Relaxed point defects in Rh3SbGa (P4/nmm)

Each is one defect in a periodic cell, named by the atoms that it adds and removes. Nearby atoms may have rearranged, and its site needn't be the most stable one. Unless it was free, the lattice is the bulk crystal's, which may come from another functional.

One interstitial He atom (Ga8HeRh24Sb8), relaxed in r2SCAN with the lattice free:
41
Lattice="-4.251 -4.251 0 -8.5021 0 0 21.2552 0 -18.0678" pbc="T T T"
Rh 11.692 -3.205 -18.03
Rh 15.943 -3.175 -18.03
Rh 13.832 -1.064 -18.03
Rh 18.053 -1.064 -18.03
Sb 9.566 -3.19 -16.543
Sb 13.817 -3.19 -16.543
Rh 7.441 -3.189 -15.043
Rh 11.692 -3.19 -15.043
Rh 9.566 -1.064 -15.043
Rh 13.818 -1.064 -15.043
Sb 7.441 -1.064 -13.595
Sb 11.692 -1.064 -13.596
Rh 3.19 -3.19 -11.973
Rh 7.441 -3.19 -11.973
Rh 5.315 -1.064 -11.973
Rh 9.566 -1.064 -11.973
Ga 1.064 -3.19 -10.631
Ga 5.315 -3.19 -10.631
Ga 3.19 -1.064 -10.477
Ga 7.441 -1.064 -10.477
Rh -1.061 -3.192 -9.028
Rh 3.19 -3.187 -9.028
Rh 1.067 -1.064 -9.028
Rh 5.312 -1.064 -9.028
Ga 1.064 -3.19 -7.567
Ga 5.315 -3.19 -7.567
Ga 7.441 -1.064 -7.453
Ga 3.19 -1.064 -7.403
Rh -1.061 -3.16 -6.086
Rh 3.19 -3.219 -6.086
Rh 1.035 -1.064 -6.086
Rh 5.344 -1.064 -6.086
He 3.19 -1.064 -4.505
Sb -3.187 -3.19 -4.424
Sb 1.064 -3.19 -4.424
Rh -5.312 -3.226 -2.945
Rh -1.061 -3.153 -2.945
Rh -3.15 -1.064 -2.945
Rh 1.027 -1.064 -2.945
Sb -5.312 -1.064 -1.486
Sb -1.061 -1.064 -1.411
